Computed properties of Pb7In3O2 (Cmmm)

This crystal was modelled from Ca7In3O2 (Cmmm; itself a constructed crystal) by replacing Ca by Pb.

Structure relaxed by r2SCAN in the program VASP. Relaxed separately: PBEsol (VASP) and the machine-learned potential MACE-MPA-0.

Computing times, on virtual CPUs of a shared Intel Xeon server
Method | k-points | One run
r2SCAN (VASP) | 7×7×7 | 5.2 min on 16 CPUs
PBEsol (VASP) | 7×7×7 | 3.6 min on 12 CPUs
mBEEF (VASP) | 7×7×7 | 4.4 min on 16 CPUs
MACE-MPA-0 | n/a | under 1 s on 1 CPU
One run is the wall time to compute the 12-atom cell from scratch, at fixed geometry with those k-points, plus any analysis of its bands, orbitals and charges, which differs between methods.

The density of states is a broadened average over interpolated bands, and can be 20% or more from the value at the Fermi level itself.

The crystal is orthorhombic (Cmmm). Its primitive cell in fractional coordinates:
a, b, c = 5.063, 5.063, 12.47 Å; α, β, γ = 90°, 78.29°, 90°
O 0.1033 0 0.7934
O 0.8967 0 0.2066
Pb 0 0 0
Pb 0.2031 0 0.5937
Pb 0.7969 0 0.4063
Pb 0.3978 0 0.2044
Pb 0.6022 0 0.7956
Pb 0.1008 0.5 0.7983
Pb 0.8992 0.5 0.2017
In 0.5 0.5 0
In 0.3014 0.5 0.3971
In 0.6986 0.5 0.6029

Property | r2SCAN | PBEsol | MACE-MPA-0
Formation energy (eV/atom) | −0.255 | −0.240 | −0.296
Volume per atom (Å³) | 26.08 | 25.29 | 26.50
Density of states within 0.4 eV of E_F (states/eV per atom) | 0.39 | 0.41 | n/a

It has no band gap in r2SCAN.

At 0 K, MACE-MPA-0 finds it unstable, with imaginary vibration at the zone centre (down to 120i cm⁻¹).